Relaxed point defects in Bi3O2Se3 (I4/mmm)

Each is one defect in a periodic cell, named by the atoms that it adds and removes. Nearby atoms may have rearranged, and its site needn't be the most stable one. Unless it was free, the lattice is the bulk crystal's, which may come from another functional.

One interstitial Fe atom (Bi48FeO32Se48, charge +4, atomic moments summing to 3.5 μB), loosely relaxed in r2SCAN+rVV10:
129
Lattice="8.0349 -8.0349 0 8.0349 8.0349 0 6.0262 2.0087 22.3652" pbc="T T T"
Se 14.054 1.944 1.149
Se 9.986 -6.026 1.16
Se 14.059 -2.132 1.184
Se 9.989 -2 1.16
Se 6.024 -1.933 1.156
Se 10.089 2.008 1.16
Se 6.026 2.125 1.189
Se 10.089 6.033 1.16
Bi 8.001 -4.011 2.679
Bi 3.964 -0.009 2.717
Bi 8.086 -0.009 2.718
Bi 12.001 0.017 2.718
Bi 16.119 0.018 2.717
Bi 12.084 4.022 2.678
Bi 11.888 -4.013 2.754
Bi 8.198 4.02 2.752
O 6.023 4.02 3.789
O 8.026 -6.051 3.868
O 6.023 -4.014 3.901
O 9.968 -4.013 3.929
O 4.02 -1.976 3.868
O 8.026 -1.975 3.87
O 11.995 -2.023 3.902
O 2.006 0.003 3.915
O 10.043 0.004 3.916
O 14.059 -0.045 3.862
O 6.022 0.052 3.861
O 3.958 2.031 3.901
O 8.088 2.031 3.904
O 12.056 1.984 3.868
O 10.114 4.02 3.928
O 8.087 6.011 3.901
Bi 6.023 -1.977 5.142
Bi 14.059 -2.034 5.101
Bi 6.022 2.043 5.101
Bi 14.059 1.987 5.141
Bi 10.021 -6.027 5.223
Bi 10.022 -1.997 5.224
Bi 10.062 2.007 5.223
Bi 10.061 6.036 5.223
Se 8.006 -4.012 6.558
Se 12.031 -4.013 6.558
Se 4.024 0.027 6.561
Se 8.021 0.026 6.562
Se 12.061 -0.018 6.559
Se 16.061 -0.021 6.559
Se 8.052 4.02 6.559
Se 12.078 4.019 6.559
Bi 8.021 -4.019 9.223
Bi 12.048 -4.02 9.22
Bi 4.018 0.006 9.226
Bi 8.027 0.008 9.227
Bi 12.052 -0.001 9.224
Bi 16.064 -0.003 9.226
Bi 8.033 4.015 9.221
Bi 12.058 4.018 9.223
Se 10.039 -6.029 9.741
Se 10.039 -2.012 9.739
Se 10.043 2.007 9.742
Se 10.042 6.023 9.744
Se 6.021 -2.008 9.753
Se 14.055 -2.012 9.754
Se 6.02 2.009 9.759
Se 14.055 2.008 9.753
Se 12.043 -4.015 12.617
Se 8.028 0.009 12.63
Se 12.042 0.006 12.622
Se 16.061 0.007 12.629
Se 8.026 4.024 12.626
Se 12.044 4.024 12.616
Se 16.063 4.025 12.631
Se 12.044 8.04 12.618
Bi 10.037 -2.01 13.146
Bi 14.047 -2.01 13.14
Bi 6.014 2.01 13.142
Bi 10.033 2.015 13.144
Bi 14.049 2.013 13.143
Bi 18.069 2.009 13.144
Bi 10.03 6.026 13.147
Bi 14.053 6.027 13.147
Se 10.04 -2.014 15.809
Se 14.031 -2.012 15.805
Se 6.005 1.995 15.806
Se 10.03 2.017 15.807
Se 14.038 2.017 15.808
Se 18.064 1.994 15.807
Se 10.016 6.022 15.804
Se 14.052 6.023 15.806
Bi 8.023 -0.007 17.141
Bi 16.039 -0.006 17.142
Bi 8.005 4.014 17.143
Bi 16.056 4.014 17.141
Bi 12.033 -4.038 17.226
Bi 12.032 0.01 17.226
Bi 12.031 4.024 17.266
Bi 12.031 8.019 17.265
O 8.016 2.004 18.43
O 16.049 2.005 18.43
O 14.05 -4.029 18.485
O 12.034 -2.013 18.473
O 16.016 -2.013 18.452
O 10.018 0.001 18.484
O 14.05 0.002 18.485
O 18.025 -0.018 18.483
O 12.032 2.03 18.513
O 20.068 1.978 18.512
O 9.99 4.026 18.485
O 14.077 4.027 18.483
O 18.052 4.007 18.483
O 12.033 6.023 18.538
O 16.084 6.022 18.452
O 14.078 8.016 18.482
Bi 6.071 2.04 19.646
Bi 9.956 1.964 19.648
Bi 14.105 1.966 19.647
Bi 17.99 2.043 19.646
Bi 9.905 6.022 19.608
Bi 14.155 6.021 19.607
Bi 10.043 -2.015 19.687
Bi 14.02 -2.014 19.688
Se 12.032 -4.078 21.201
Se 8.044 -0.011 21.202
Se 12.039 0.047 21.208
Se 16.024 -0.009 21.202
Se 12.03 3.856 21.238
Se 7.987 4.019 21.201
Se 16.076 4.016 21.202
Se 12.029 8.183 21.232
Fe 12.036 6.021 22.143

One interstitial Fe atom (Bi48FeO32Se48), loosely relaxed in r2SCAN+rVV10:
129
Lattice="8.0349 -8.0349 0 8.0349 8.0349 0 6.0262 2.0087 22.3652" pbc="T T T"
Se 9.989 -6.075 1.134
Se 9.986 -1.96 1.131
Se 14.118 -1.964 1.132
Se 6.084 1.965 1.133
Bi 12.054 -4.016 1.21
Se 6.025 -2.012 1.194
Se 10.049 2.012 1.194
Se 14.06 2.01 1.194
Se 10.048 6.025 1.194
Bi 8.045 -4.016 2.65
Bi 4.021 0.013 2.648
Bi 12.056 -0.007 2.645
Bi 8.036 4.02 2.644
Bi 12.059 4.02 2.597
Bi 8.036 0.004 2.668
Bi 16.072 0 2.669
Fe 12.054 -4.016 3.656
O 4.02 -1.997 3.843
O 12.055 2 3.842
O 8.041 -6.02 3.857
O 6.033 -4.016 3.862
O 10.095 -4.017 3.91
O 12.053 -2.071 3.911
O 8.041 -2.012 3.856
O 2.02 0.011 3.869
O 6.018 0.013 3.869
O 10.055 -0.008 3.868
O 14.052 -0.01 3.869
O 8.031 2.018 3.858
O 4.018 2.072 3.911
O 5.973 4.02 3.911
O 10.04 4.019 3.858
O 8.031 6.021 3.858
Bi 10.053 -6.015 5.122
Bi 6.021 -2.011 5.104
Bi 10.053 -2.015 5.121
Bi 14.054 -2.018 5.122
Bi 6.02 2.024 5.123
Bi 10.052 2.017 5.103
Bi 14.055 2.016 5.104
Bi 10.053 6.022 5.102
Se 8.032 0.004 6.55
Se 16.072 -0.001 6.549
Se 12.053 4.019 6.539
Se 8.01 -4.015 6.558
Se 12.05 -4.016 6.594
Se 4.02 -0.024 6.556
Se 12.052 0.03 6.555
Se 8.066 4.017 6.559
Bi 8.023 -4.019 9.207
Bi 4.02 -0.004 9.201
Bi 8.027 -0.001 9.188
Bi 12.054 0 9.201
Bi 16.065 -0.003 9.188
Bi 8.032 4.016 9.208
Bi 12.056 4.015 9.193
Bi 12.056 -4.02 9.269
Se 10.038 -6.032 9.757
Se 6.021 -2.011 9.757
Se 10.035 -2.01 9.758
Se 14.061 -2.009 9.76
Se 6.03 2.002 9.762
Se 10.043 2.003 9.755
Se 14.058 2.004 9.754
Se 10.045 6.022 9.755
Se 12.049 -4.017 12.65
Se 8.036 0.003 12.64
Se 12.052 0 12.642
Se 16.072 0.002 12.637
Se 8.036 4.019 12.641
Se 12.051 4.019 12.634
Se 16.071 4.021 12.642
Se 12.051 8.037 12.644
Bi 10.037 -2.011 13.2
Bi 14.067 -2.011 13.196
Bi 6.032 2.008 13.198
Bi 10.04 2.011 13.197
Bi 14.064 2.011 13.193
Bi 18.071 2.007 13.199
Bi 10.04 6.021 13.2
Bi 14.064 6.021 13.195
Se 10.042 -2.013 15.839
Se 14.065 -2.012 15.839
Se 6.025 2.002 15.842
Se 10.043 2.009 15.837
Se 14.058 2.003 15.837
Se 18.078 1.997 15.84
Se 10.044 6.02 15.841
Se 14.054 6.018 15.837
Bi 12.051 -4.021 17.3
Bi 8.032 -0.004 17.3
Bi 12.051 -0.004 17.3
Bi 16.066 -0.002 17.298
Bi 8.031 4.011 17.297
Bi 12.052 4.01 17.298
Bi 16.067 4.013 17.3
Bi 12.051 8.032 17.297
O 14.055 -4.015 18.534
O 12.044 -2.013 18.533
O 16.066 -2.013 18.53
O 10.041 -0.01 18.545
O 14.055 -0.011 18.536
O 18.077 -0.002 18.544
O 8.04 2 18.523
O 12.044 2 18.523
O 16.074 2.009 18.522
O 20.077 2.009 18.522
O 10.042 4.01 18.544
O 14.064 4.019 18.536
O 18.076 4.019 18.546
O 12.051 6.021 18.53
O 16.072 6.022 18.533
O 14.063 8.023 18.536
Bi 10.04 6.021 19.739
Bi 10.04 -2.013 19.782
Bi 14.045 -2.014 19.766
Bi 6.022 2.004 19.773
Bi 10.041 1.989 19.767
Bi 14.058 2.005 19.775
Bi 18.076 2.018 19.766
Bi 14.07 6.022 19.767
Se 12.052 -4.024 21.214
Se 8.029 -0.003 21.214
Se 12.053 -0.004 21.215
Se 16.029 0.029 21.152
Se 7.992 3.97 21.154
Se 12.084 3.976 21.154
Se 16.065 4.013 21.215
Se 12.087 8.068 21.153

One interstitial Fe atom (Bi48FeO32Se48, charge +1, atomic moments summing to 4.7 μB), loosely relaxed in r2SCAN+rVV10:
129
Lattice="8.0349 -8.0349 0 8.0349 8.0349 0 6.0262 2.0087 22.3652" pbc="T T T"
Bi 12.055 -4.01 0.93
Se 10.02 -6.048 1.117
Se 10.018 -1.97 1.115
Se 14.095 -1.97 1.115
Se 6.059 1.991 1.117
Se 6.023 -2.006 1.206
Se 10.055 2.022 1.208
Se 14.058 2.021 1.206
Se 10.054 6.029 1.206
Bi 12.06 4.029 2.593
Bi 8.051 -4.007 2.676
Bi 4.024 0.024 2.681
Bi 8.042 0.011 2.683
Bi 12.059 -0.002 2.681
Bi 16.075 0.01 2.684
Bi 8.031 4.029 2.676
Fe 12.056 -4.009 3.659
O 8.048 -6.023 3.875
O 6.047 -4.009 3.869
O 4.023 -1.989 3.855
O 8.048 -1.994 3.874
O 12.057 -2.038 3.943
O 2.008 0.016 3.885
O 6.037 0.016 3.885
O 10.043 0.001 3.884
O 14.072 0.001 3.885
O 8.032 2.012 3.875
O 12.058 2.008 3.856
O 4.022 2.055 3.944
O 10.034 4.026 3.868
O 8.032 6.041 3.875
O 10.084 -4.01 3.956
O 5.996 4.025 3.955
Bi 6.017 -2.014 5.119
Bi 10.064 2.036 5.118
Bi 14.052 2.036 5.12
Bi 10.064 6.021 5.119
Bi 10.014 -6.048 5.171
Bi 10.016 -1.965 5.169
Bi 14.099 -1.967 5.169
Bi 6.066 1.988 5.17
Se 12.053 4.026 6.541
Se 8.01 -4.004 6.573
Se 12.053 -4.007 6.622
Se 4.024 -0.025 6.569
Se 8.043 0.008 6.573
Se 12.056 0.036 6.57
Se 16.075 0.01 6.574
Se 8.07 4.027 6.572
Bi 8.025 -4.018 9.223
Bi 4.024 -0.003 9.219
Bi 8.029 0.001 9.23
Bi 12.059 0.004 9.22
Bi 16.065 0.001 9.229
Bi 8.033 4.017 9.222
Bi 12.06 4.016 9.205
Bi 12.058 -4.018 9.266
Se 10.037 -6.036 9.746
Se 10.036 -2.008 9.749
Se 14.065 -2.007 9.749
Se 6.031 1.997 9.749
Se 10.044 2.005 9.749
Se 6.025 -2.016 9.754
Se 14.061 2.003 9.756
Se 10.045 6.02 9.753
Se 12.046 -4.014 12.63
Se 8.033 0.001 12.615
Se 12.05 0.002 12.625
Se 16.066 0.001 12.616
Se 8.029 4.018 12.619
Se 12.052 4.02 12.61
Se 16.065 4.018 12.62
Se 12.049 8.038 12.624
Bi 10.031 -2.012 13.203
Bi 14.065 -2.014 13.195
Bi 6.03 2.002 13.195
Bi 10.033 2.007 13.196
Bi 14.063 2.005 13.195
Bi 18.067 2.003 13.197
Bi 10.034 6.019 13.198
Bi 14.064 6.022 13.194
Se 10.042 -2.021 15.839
Se 14.055 -2.02 15.836
Se 6.023 1.996 15.839
Se 10.041 1.996 15.836
Se 14.057 1.996 15.838
Se 18.074 1.996 15.836
Se 10.04 6.014 15.839
Se 14.055 6.015 15.835
Bi 12.044 -4.027 17.292
Bi 8.033 -0.016 17.292
Bi 12.043 -0.016 17.293
Bi 16.06 -0.008 17.281
Bi 8.026 4 17.28
Bi 12.052 4 17.281
Bi 16.068 4.008 17.291
Bi 12.052 8.027 17.281
O 14.049 -4.02 18.52
O 12.039 -2.02 18.531
O 16.06 -2.021 18.512
O 10.038 -0.019 18.542
O 14.05 -0.022 18.521
O 18.073 -0.007 18.525
O 8.04 1.992 18.509
O 12.036 1.992 18.51
O 16.075 2.002 18.51
O 20.071 2.002 18.51
O 10.039 4 18.524
O 14.062 4.014 18.52
O 18.073 4.013 18.542
O 12.051 6.014 18.512
O 16.071 6.015 18.529
O 14.062 8.014 18.52
Bi 14.041 -2.023 19.749
Bi 10.036 1.983 19.748
Bi 18.072 2.006 19.748
Bi 10.037 6.012 19.707
Bi 14.067 6.012 19.748
Bi 10.035 -2.022 19.777
Bi 6.019 1.995 19.75
Bi 14.055 1.994 19.75
Se 15.989 0.062 21.132
Se 7.957 3.931 21.135
Se 12.121 3.928 21.134
Se 12.125 8.098 21.132
Se 12.048 -4.027 21.223
Se 8.027 -0.011 21.223
Se 12.047 -0.011 21.223
Se 16.062 4.008 21.225

One interstitial Fe atom (Bi48FeO32Se48, charge +3, atomic moments summing to 3 μB), relaxed in r2SCAN+rVV10:
129
Lattice="8.0349 -8.0349 0 8.0349 8.0349 0 6.0262 2.0087 22.3652" pbc="T T T"
Bi 12.055 -4.009 0.839
Se 10.042 -6.018 1.177
Se 6.026 -1.998 1.212
Se 10.042 -2.004 1.181
Se 14.068 -2.001 1.181
Se 6.032 2.019 1.179
Se 10.051 2.011 1.211
Se 14.06 2.01 1.211
Se 10.049 6.036 1.212
Bi 7.97 -4.009 2.647
Bi 8.11 4.026 2.644
Bi 12.057 4.027 2.6
Bi 4.022 -0.034 2.66
Bi 8.039 0.009 2.719
Bi 16.074 0.007 2.719
Bi 12.056 0.053 2.658
Fe 12.053 -4.012 3.718
O 12.056 2.011 3.849
O 8.05 -6.008 3.88
O 6.031 -4.011 3.866
O 10.209 -4.013 3.92
O 12.054 -2.17 3.894
O 4.021 -1.996 3.851
O 8.05 -2.013 3.88
O 2.021 0.023 3.894
O 6.019 0.024 3.894
O 10.056 -0.01 3.892
O 14.054 -0.012 3.893
O 8.025 2.028 3.88
O 4.019 2.18 3.895
O 5.864 4.023 3.921
O 10.046 4.024 3.866
O 8.025 6.021 3.881
Bi 10.068 2.033 5.15
Bi 14.043 2.032 5.149
Bi 9.999 -6.053 5.186
Bi 6.008 -2.016 5.151
Bi 10 -1.966 5.184
Bi 14.11 -1.969 5.184
Bi 6.076 1.983 5.185
Bi 10.069 6.018 5.151
Se 8.028 -4.01 6.543
Se 4.019 0 6.542
Se 12.053 0.013 6.539
Se 8.046 4.023 6.544
Se 12.056 4.022 6.54
Se 8.037 0.007 6.565
Se 16.071 0.005 6.565
Se 12.052 -4.014 6.667
Bi 8.041 -4.016 9.222
Bi 4.018 0.003 9.215
Bi 12.052 -0.008 9.214
Bi 8.029 4.018 9.223
Bi 12.053 4.019 9.229
Bi 12.052 -4.016 9.31
Bi 8.034 0 9.256
Bi 16.07 -0.002 9.257
Se 10.04 -6.039 9.738
Se 6.023 -2.015 9.715
Se 10.036 -2.005 9.74
Se 14.067 -2.007 9.737
Se 6.03 1.997 9.736
Se 10.047 2.007 9.715
Se 14.057 2.006 9.714
Se 10.049 6.018 9.715
Se 8.036 0 12.603
Se 12.051 -0.003 12.597
Se 16.07 0 12.607
Se 8.035 4.016 12.603
Se 12.052 4.015 12.592
Se 16.071 4.018 12.597
Se 12.051 8.035 12.602
Se 12.049 -4.018 12.667
Bi 10.04 -2.012 13.203
Bi 14.059 -2.011 13.195
Bi 6.026 2.004 13.189
Bi 10.044 2.004 13.186
Bi 14.059 2.006 13.179
Bi 18.075 2.006 13.196
Bi 10.043 6.02 13.186
Bi 14.061 6.019 13.185
Se 10.038 -2.016 15.845
Se 14.056 -2.015 15.835
Se 6.027 1.996 15.833
Se 10.042 1.996 15.826
Se 14.058 1.999 15.825
Se 18.073 2.002 15.836
Se 10.042 6.015 15.823
Se 14.061 6.015 15.827
Bi 12.043 -4.021 17.285
Bi 8.036 -0.016 17.286
Bi 12.044 -0.016 17.287
Bi 16.05 0.009 17.254
Bi 8.014 3.989 17.254
Bi 12.066 3.987 17.255
Bi 16.071 4.013 17.285
Bi 12.066 8.043 17.255
O 14.057 -4.03 18.536
O 12.048 -2.018 18.537
O 16.053 -2.018 18.491
O 10.04 -0.01 18.548
O 14.057 -0.005 18.537
O 18.075 0.008 18.505
O 8.028 1.998 18.524
O 12.052 1.997 18.524
O 16.063 2.003 18.524
O 20.086 2.004 18.523
O 10.04 3.99 18.502
O 14.057 4.004 18.537
O 18.075 4.01 18.547
O 12.062 6.017 18.489
O 16.065 6.017 18.537
O 14.057 8.028 18.538
Bi 10.039 6.014 19.604
Bi 14.05 -2.02 19.74
Bi 6.021 1.999 19.738
Bi 10.038 1.989 19.743
Bi 14.056 1.998 19.739
Bi 18.074 2.007 19.74
Bi 14.061 6.015 19.741
Bi 10.038 -2.019 19.777
Se 12.05 -4.022 21.235
Se 8.027 -0.009 21.236
Se 12.049 -0.011 21.236
Se 16.055 0.001 21.202
Se 8.02 3.996 21.198
Se 12.058 3.993 21.2
Se 16.064 4.011 21.235
Se 12.058 8.038 21.202
